Relaxed crystal structures

SrAu2Ga2 (P4/nmm), relaxed in r2SCAN:
{"group": "P4/nmm", "origin": 2, "cell": {"a": 4.511, "c": 10.5}, "sites": [["Sr", "2c", 0.25, 0.25, 0.2507], ["Au", "2a", 0.75, 0.25, 0], ["Au", "2c", 0.25, 0.25, 0.6287], ["Ga", "2b", 0.75, 0.25, 0.5], ["Ga", "2c", 0.25, 0.25, 0.8743]]}

TiAu (P4/nmm), relaxed in r2SCAN:
{"group": "P4/nmm", "origin": 2, "cell": {"a": 3.326, "c": 6.085}, "sites": [["Au", "2c", 0.25, 0.25, 0.1395], ["Ti", "2c", 0.25, 0.25, 0.636]]}

TiAu (P4/nmm), no spin, relaxed in r2SCAN:
{"group": "P4/nmm", "origin": 2, "cell": {"a": 3.348, "c": 12.077}, "sites": [["Au", "2c", 0.25, 0.25, 0.0669], ["Ti", "2c", 0.25, 0.25, 0.8215], ["Au", "2c", 0.25, 0.25, 0.3121], ["Ti", "2c", 0.25, 0.25, 0.5649]]}

Pd2Cu2Au (P4/nmm), relaxed in r2SCAN:
{"group": "P4/nmm", "origin": 2, "cell": {"a": 2.941, "c": 16.263}, "sites": [["Cu", "2c", 0.25, 0.25, 0.0397], ["Pd", "2c", 0.25, 0.25, 0.8662], ["Cu", "2c", 0.25, 0.25, 0.2282], ["Pd", "2c", 0.25, 0.25, 0.6784], ["Au", "2c", 0.25, 0.25, 0.4381]]}

Hf3Au2 (P4/nmm), relaxed in r2SCAN:
{"group": "P4/nmm", "origin": 2, "cell": {"a": 3.337, "c": 17.918}, "sites": [["Au", "2c", 0.25, 0.25, 0.0475], ["Hf", "2c", 0.25, 0.25, 0.867], ["Hf", "2c", 0.25, 0.25, 0.2432], ["Au", "2c", 0.25, 0.25, 0.6549], ["Hf", "2c", 0.25, 0.25, 0.4449]]}

LiPdCuAu (P4/nmm), no spin, relaxed in r2SCAN:
{"group": "P4/nmm", "origin": 2, "cell": {"a": 4.011, "c": 6.929}, "sites": [["Cu", "2a", 0.75, 0.25, 0], ["Li", "2b", 0.75, 0.25, 0.5], ["Pd", "2c", 0.25, 0.25, 0.2454], ["Au", "2c", 0.25, 0.25, 0.7508]]}

PdCuAuZn2 (P4/nmm), no spin, relaxed in r2SCAN:
{"group": "P4/nmm", "origin": 2, "cell": {"a": 3.069, "c": 14.967}, "sites": [["Cu", "2c", 0.25, 0.25, 0.0436], ["Zn", "2c", 0.25, 0.25, 0.8689], ["Pd", "2c", 0.25, 0.25, 0.2311], ["Zn", "2c", 0.25, 0.25, 0.6708], ["Au", "2c", 0.25, 0.25, 0.4332]]}

TiAg2Au (P4/nmm), relaxed in r2SCAN:
{"group": "P4/nmm", "origin": 2, "cell": {"a": 3.317, "c": 12.433}, "sites": [["Ti", "2c", 0.25, 0.25, 0.0654], ["Au", "2c", 0.25, 0.25, 0.8212], ["Ag", "2c", 0.25, 0.25, 0.312], ["Ag", "2c", 0.25, 0.25, 0.5631]]}

Pd2CuAuBe (P4/nmm), relaxed in r2SCAN:
{"group": "P4/nmm", "origin": 2, "cell": {"a": 2.792, "c": 16.965}, "sites": [["Cu", "2c", 0.25, 0.25, 0.0428], ["Pd", "2c", 0.25, 0.25, 0.8542], ["Be", "2c", 0.25, 0.25, 0.2284], ["Pd", "2c", 0.25, 0.25, 0.6901], ["Au", "2c", 0.25, 0.25, 0.4347]]}

PdCu3Au2 (P4/nmm), relaxed in r2SCAN:
{"group": "P4/nmm", "origin": 2, "cell": {"a": 3.994, "c": 10.566}, "sites": [["Cu", "2a", 0.75, 0.25, 0], ["Cu", "4f", 0.75, 0.25, 0.329], ["Pd", "2c", 0.25, 0.25, 0.1646], ["Au", "2c", 0.25, 0.25, 0.8363], ["Au", "2c", 0.25, 0.25, 0.4983]]}
